Relaxed structures: P63mc CdS(10-10) on P-3m1 SrZn2P2(0001)

1 cell of CdS(10-10) on 2 of SrZn2P2(0001), with [1-210] along [11-20]; the film is strained by +4.2% and −2.0% in the plane and −0.8% along its normal. The learned potential PET-MAD placed the film on the substrate, for up to three pairs of terminations. DFT then relaxed up to 6 Å on each side of the interface, with the rest of the substrate held and the rest of the film rigid, and the same atoms of each slab alone.

The interface (12 Cd, 16 P, 12 S, 8 Sr and 16 Zn atoms), relaxed in r2SCAN+rVV10:
64
Lattice="4.0681 0 0 0 7.0461 0 0 0 61.44" pbc="T T F"
Zn 2.032 1.176 6.979
Zn 4.066 4.699 6.979
P 4.065 2.349 7.326
P 2.031 5.872 7.326
Sr 4.066 0.001 9.392
Sr 2.032 3.524 9.392
P 2.033 1.174 11.327
P 4.067 4.697 11.327
Zn 0 2.349 11.991
Zn 2.034 5.872 11.991
Zn 2.034 1.174 13.834
Zn 0 4.697 13.834
P 0 2.349 14.501
P 2.034 5.872 14.501
Sr 0 0 16.452
Sr 2.034 3.523 16.452
P 2.034 1.174 18.403
P 0 4.697 18.403
Zn 0 2.349 19.07
Zn 2.034 5.872 19.07
Zn 2.034 1.174 20.913
Zn 0 4.697 20.913
P 0 2.349 21.58
P 2.034 5.872 21.58
Sr 0 0 23.531
Sr 2.034 3.523 23.531
P 2.034 1.174 25.482
P 0 4.697 25.482
Zn 0 2.349 26.149
Zn 2.034 5.872 26.149
Zn 2.034 1.174 27.992
Zn 0 4.697 27.992
P 0 2.358 28.659
P 2.034 5.858 28.657
Sr 0.001 0.027 30.559
Sr 2.034 3.497 30.636
P 2.035 1.162 32.501
P 0.001 4.705 32.705
Zn 2.035 5.942 32.97
Zn 0.001 2.183 33.249
Cd 0.002 4.867 35.344
S 0.003 2.332 35.578
S 2.036 5.833 36.513
Cd 2.038 1.327 36.604
Cd 2.041 4.858 38.899
S 2.041 2.304 38.956
Cd 0.006 1.346 40.097
S 0.006 5.806 40.104
S 0.007 2.284 42.463
Cd 0.006 4.87 42.468
Cd 2.04 1.346 43.663
S 2.04 5.806 43.67
S 2.041 2.284 46.028
Cd 2.041 4.87 46.034
Cd 0.006 1.346 47.229
S 0.006 5.806 47.236
S 0.007 2.284 49.594
Cd 0.006 4.87 49.6
Cd 2.041 1.286 50.723
S 2.041 5.771 50.822
S 2.041 2.184 53.135
Cd 2.044 4.813 53.245
Cd 0.006 0.842 53.736
S 0.01 5.593 54.475

The strained slab of P63mc CdS(10-10) alone (12 Cd and 12 S atoms), relaxed in r2SCAN+rVV10:
24
Lattice="4.0681 0 0 0 7.0461 0 0 0 33.6" pbc="T T F"
S 0.008 2.094 7.176
Cd 0.013 4.389 7.913
Cd 2.042 1.307 8.4
S 2.045 5.726 8.515
S 2.044 2.259 10.829
Cd 2.044 4.82 10.921
Cd 0.009 1.357 12.046
S 0.009 5.817 12.053
S 0.01 2.295 14.411
Cd 0.01 4.881 14.417
Cd 2.043 1.357 15.612
S 2.043 5.817 15.618
S 2.044 2.295 17.977
Cd 2.044 4.881 17.983
Cd 0.009 1.357 19.177
S 0.009 5.817 19.184
S 0.01 2.295 21.543
Cd 0.01 4.881 21.548
Cd 2.044 1.297 22.672
S 2.044 5.782 22.771
S 2.044 2.195 25.084
Cd 2.047 4.824 25.194
Cd 0.009 0.853 25.685
S 0.013 5.604 26.424
